Relaxed surfaces of PtSn3Pb2O12 (P2/c)

Miller indices refer to the conventional cell with roughly a = 4.8 Å, b = 5.8 Å, c = 15.9 Å, beta = 90.0°. A slab's termination, or an adsorbate's site, needn't be the most stable one. Unless it was free, the lattice is the bulk crystal's, which may come from another functional.

A (11-3) slab (96 O, 16 Pb, 8 Pt and 24 Sn atoms), relaxed in r2SCAN+rVV10:
144
Lattice="7.4844 0 0 -1.3824 19.1188 0 0 0 26.1258" pbc="T T F"
O 6.658 1.916 7.249
O 4.829 5.906 7.335
O 3.609 8.562 7.383
O 2.29 12.342 7.433
O 0.639 9.575 7.51
O -0.617 18.456 7.494
O 0.702 14.826 7.662
O 5.314 15.805 7.697
O 3.643 3.34 7.75
O 6.572 12.254 8.079
O 3.606 18.463 8.104
Sn 0.77 1.297 8.247
Pb 4.81 1.617 8.241
Sn 5.209 7.693 8.232
Pb 1.77 7.949 8.191
O 2.048 5.723 8.277
O -0.318 6.949 8.265
Pt 2.396 14.09 8.318
O 2.723 0.812 8.393
Sn 6.368 14.287 8.37
Sn 0.873 11.257 8.531
Pb 4.426 11.362 8.569
Sn 5.393 17.561 8.643
Pb 1.467 17.725 8.6
O 4.268 13.516 8.692
Pt 3.918 4.969 8.774
Sn 0.12 5.073 8.873
O 5.613 9.543 9.01
O 0.879 3.2 9.119
O 2.639 15.895 9.163
O 5.707 4.275 9.367
O 2.656 10.449 9.384
O 1.284 13.136 9.571
O -0.298 16.906 9.584
O 7.142 0.321 9.652
O 4.232 6.736 9.776
O 1.591 8.087 10.348
O 4.784 1.636 10.398
O 6.37 14.403 10.404
O 3.38 4.132 10.54
O 0.405 10.691 10.511
O 5.003 11.687 10.702
O 4.892 16.868 10.662
O 2.149 18.019 10.734
O 0.469 5.343 10.851
O 1.857 1.33 11.243
Pb 6.051 9.876 11.221
Sn 3.007 16.256 11.247
Pb 1.535 3.467 11.302
Sn 5.192 3.47 11.294
O 6.43 7.737 11.313
Sn 2.199 9.838 11.274
Pt -0.808 16.159 11.31
O 3.413 14.259 11.422
O 4.026 8.991 11.563
Pb 7.305 0.547 11.739
O 7 2.701 11.719
O 1.046 15.505 11.749
Sn 3.648 0.605 11.798
Sn 4.45 7.024 11.799
Pt 0.782 7.066 11.844
Pb 1.393 13.385 11.756
Sn 5.199 13.371 11.787
O 2.485 11.587 12.222
O 5.284 5.229 12.282
O -0.505 17.872 12.294
O 2.578 6.355 12.434
O -0.437 12.594 12.46
O 4.067 19.036 12.551
O 4.077 2.442 12.712
O 1.162 8.794 12.793
O 5.77 15.124 12.777
O 6.078 10.131 13.349
O 3.203 16.461 13.333
O 1.67 3.694 13.413
O 0.297 6.219 13.575
O 4.801 12.661 13.666
O 1.786 18.9 13.692
O 0.463 0.907 13.844
O 4.869 7.383 13.832
O 1.88 13.669 13.904
Sn 2.099 5.531 14.327
Sn -0.835 11.884 14.339
Sn -0.086 18.232 14.327
Pt 3.582 18.189 14.282
O 6.231 3.436 14.407
Pb 5.926 5.589 14.387
O 3.318 9.75 14.377
Pb 2.971 11.87 14.37
O 0.339 16.264 14.563
O 0.952 10.996 14.704
Sn 0.555 2.666 14.832
Pb 4.211 2.669 14.824
Pt 5.172 9.096 14.816
O 5.418 17.518 14.812
O 3.89 4.807 14.883
Sn 1.357 8.999 14.879
Sn 2.165 15.417 14.852
Pb 5.798 15.379 14.905
O 5.278 0.793 15.275
O 2.215 7.237 15.392
O -0.638 13.568 15.424
O -0.527 8.387 15.464
O 2.367 2.004 15.586
O 3.959 14.564 15.615
O 0.962 4.5 15.728
O 5.479 10.852 15.722
O 2.773 17.168 15.778
O 0.133 18.519 16.35
O 6.089 5.816 16.474
O 4.663 8.349 16.542
O 3.08 12.119 16.554
O 1.708 14.806 16.742
O 0.04 1.861 16.758
O 4.868 2.936 17.006
O 1.726 9.36 16.963
O 6.235 15.712 17.116
Sn 5.627 1.063 17.253
Pt 1.829 1.168 17.352
O 0.096 11.739 17.433
Pb 2.897 7.53 17.526
Sn 6.455 7.694 17.483
Pb -0.062 13.893 17.557
Sn 3.491 13.998 17.595
O 3.024 5.324 17.733
O 3.698 0.414 17.848
Sn 5.481 10.968 17.756
Pt 1.968 11.165 17.808
Pb 0.937 4.519 17.885
Sn 4.977 4.839 17.879
Pb 2.594 17.306 17.935
Sn -0.845 17.562 17.893
O 4.682 18.306 17.861
O 0.758 6.792 18.022
O 5.276 13.001 18.047
O 2.104 2.797 18.376
O 6.535 9.45 18.429
O 3.662 10.429 18.464
O 4.982 6.799 18.631
O 3.726 15.68 18.615
O 2.074 12.913 18.693
O 0.755 16.693 18.742
O 0.918 0.23 18.791
O 6.573 4.22 18.877

A (110) slab (72 O, 12 Pb, 6 Pt and 18 Sn atoms), relaxed in r2SCAN+rVV10:
108
Lattice="7.4844 0 0 0.3553 15.9032 0 0 0 26.5959" pbc="T T F"
O 0.389 3.076 7.486
O 5.238 2.103 8.424
O 6.186 7.95 8.415
O 1.7 10.671 8.411
Pb 4.319 14.687 8.408
O 2.212 15.885 8.44
O 1.422 5.488 8.52
O 6.718 15.246 8.864
O 2.529 8.068 8.966
Pb 4.409 9.151 8.994
O 2.583 2.942 9.149
Pt 0.765 3.786 9.083
O 6.417 4.62 9.143
Sn 0.509 9.13 9.098
O 6.336 10.439 9.069
O 2.604 13.243 9.063
Sn 0.99 14.442 9.167
Sn 4.513 3.691 9.288
O 4.058 5.6 9.718
O 0.329 12.632 10.041
O 3.928 0.205 10.132
O 0.328 2.121 10.085
O 3.937 10.94 10.085
Pt 2.076 11.642 10.087
Pb 5.93 1.018 10.174
Sn 2.159 1.12 10.161
Sn 2.212 6.389 10.168
Pb 6.085 6.468 10.168
O 0.446 7.483 10.33
Sn 5.95 11.812 10.449
O 5.118 13.542 10.736
O 1.18 10.021 10.842
O 1.246 4.652 10.911
O 4.962 8.2 10.876
O 1.35 15.418 10.894
O 4.917 2.833 11.061
O 2.279 1.976 12.023
O 2.538 7.258 11.986
O 2.454 12.503 11.954
O 6.037 0.085 12.117
O 6.06 5.417 12.08
O 6.193 10.672 12.075
Sn 5.304 14.302 12.632
Sn 1.441 3.678 12.724
O 3.404 4.547 12.741
Pb 1.403 8.998 12.672
Sn 5.174 8.983 12.733
Pb 1.496 14.278 12.682
Pt 5.25 3.716 12.786
O 7.025 8.012 12.792
O 7.083 13.227 12.772
O 3.526 15.172 12.755
O 7.047 2.804 12.917
O 3.397 9.916 12.882
O 0.968 5.396 13.714
O 4.801 12.508 13.679
O 0.838 0.14 13.841
O 4.766 2.085 13.824
O 4.823 7.3 13.804
Pt 6.599 11.596 13.81
Pb 2.868 1.034 13.914
Pb 2.961 6.313 13.924
Sn 6.675 6.329 13.863
O 0.96 10.765 13.855
Sn 2.924 11.634 13.872
Sn 6.545 1.01 13.964
O 5.656 4.64 14.52
O 5.789 9.895 14.516
O 5.812 15.227 14.478
O 1.911 2.809 14.642
O 1.827 8.054 14.61
O 2.085 13.336 14.572
O 6.931 12.479 15.535
O 6.886 7.112 15.719
O 3.118 10.66 15.685
O 3.37 15.798 15.702
O 3.184 5.291 15.754
O 6.731 1.77 15.86
Sn 5.899 3.5 16.147
O 3.918 7.829 16.266
Pb 5.763 8.844 16.428
Sn 2.152 8.923 16.428
Sn 2.205 14.192 16.435
Pb 5.918 14.294 16.422
Pt 2.288 3.67 16.509
O 0.428 4.372 16.511
O 4.036 13.191 16.511
O 0.436 15.107 16.464
O 4.035 2.68 16.555
O 0.306 9.712 16.878
Sn 7.336 11.621 17.308
Sn 3.374 0.87 17.429
O 1.781 12.37 17.447
O 1.76 2.069 17.533
O 5.512 4.873 17.527
Sn 3.855 6.182 17.497
O 5.432 10.692 17.453
Pt 3.599 11.526 17.513
Pb 7.44 6.161 17.601
O 1.835 7.243 17.63
O 5.13 0.066 17.732
O 2.942 9.823 18.076
Pb 0.045 0.625 18.188
O 2.664 4.641 18.185
O 5.663 7.362 18.181
O 6.61 13.209 18.172
O 2.508 15.33 18.156
O 3.975 12.236 19.109

A (10-2) slab (72 O, 12 Pb, 6 Pt and 18 Sn atoms), relaxed in r2SCAN+rVV10:
108
Lattice="5.7454 0 0 0 18.2875 0 0 0 26.9293" pbc="T T F"
O 1.776 7.142 6.99
O 5.334 15.679 6.95
O 0.924 15.642 7.478
O 4.776 6.816 7.774
O 3.129 0.052 8.048
Sn 0.475 8.283 7.959
Pb 4.191 2.23 8.243
O 4.906 9.696 8.221
Sn 4.588 17.061 8.183
O 0.15 0.243 8.334
Sn 2.454 6.023 8.417
O 2.001 9.61 8.371
Pb 1.559 11.685 8.689
O 2.362 13.649 8.675
O 3.721 4.597 8.833
O 5.465 13.293 8.801
O 0.879 4.68 8.869
Pt 0.93 14.762 9.257
Pt 5.121 5.846 9.459
Pb 1.724 0.058 9.727
O 2.325 2.142 9.745
O 0.902 7.133 9.771
O 5.167 16.066 9.825
O 2.297 16.221 9.791
O 3.513 7.046 9.977
Pb 3.798 9.357 9.983
O 3.311 11.413 10.056
O 5.254 2.23 10.193
O 0.363 11.059 10.342
Sn 1.111 3.466 10.64
Sn 4.775 12.653 10.676
O 0.67 13.867 11.063
O 3.584 18.137 11.109
O 5.444 4.91 11.192
Sn 3.763 16.133 11.348
O 2.341 4.972 11.356
O 2.209 8.971 11.443
O 3.57 14.111 11.361
Sn 1.986 6.971 11.619
O 0.614 18.214 11.602
O 5.117 8.945 11.743
Sn 4.788 1.264 11.921
Sn 0.875 10.349 12.173
O 0.548 2.648 12.467
O 5.148 11.772 12.538
O 3.424 2.581 12.617
O 2.255 11.709 12.697
Pb 4.005 4.641 12.751
Pb 1.887 13.855 12.758
O 2.275 16.009 12.808
O 5.171 15.961 12.899
O 3.523 6.768 12.971
O 0.628 6.797 13.12
Pt 0.846 17.305 13.371
Pt 4.899 8.095 13.558
O 5.117 0.315 13.809
O 2.222 0.345 13.959
O 0.574 9.439 14.031
O 3.471 9.391 14.121
Pb 1.74 2.472 14.178
Pb 3.858 11.545 14.171
O 3.49 13.691 14.232
O 2.321 4.531 14.312
O 0.597 13.628 14.392
O 5.197 4.464 14.462
Sn 4.87 15.05 14.756
Sn 0.958 5.849 15.008
O 0.628 16.455 15.186
Sn 3.759 0.141 15.31
O 5.131 7.185 15.328
O 3.537 16.429 15.486
O 3.405 2.141 15.574
Sn 1.982 9.267 15.582
O 2.175 11.288 15.568
O 0.302 2.203 15.737
O 2.162 7.263 15.82
O 5.075 11.532 15.867
Sn 4.635 3.646 16.289
Sn 0.97 12.747 16.253
O 5.383 14.341 16.588
O 0.491 4.882 16.737
O 2.435 13.986 16.874
Pb 1.948 16.043 16.946
O 2.232 0.066 16.953
O 3.449 9.179 17.138
O 0.579 9.334 17.104
O 3.42 4.97 17.185
Pb 4.021 7.054 17.202
O 4.844 18.267 17.158
Pt 0.625 1.267 17.471
Pt 4.815 10.638 17.672
O 4.866 2.433 18.06
O 2.024 2.515 18.097
O 0.28 12.106 18.128
Pb 4.186 13.714 18.24
O 3.384 11.751 18.254
Sn 3.292 1.089 18.513
O 5.595 6.87 18.595
O 3.745 15.79 18.558
Pb 1.555 4.882 18.686
Sn 1.157 8.339 18.746
O 0.839 15.704 18.708
O 2.616 7.06 18.881
Sn 5.271 17.117 18.97
O 0.969 0.297 19.156
O 4.821 9.758 19.452
O 3.969 18.258 19.94
O 0.412 9.721 19.979
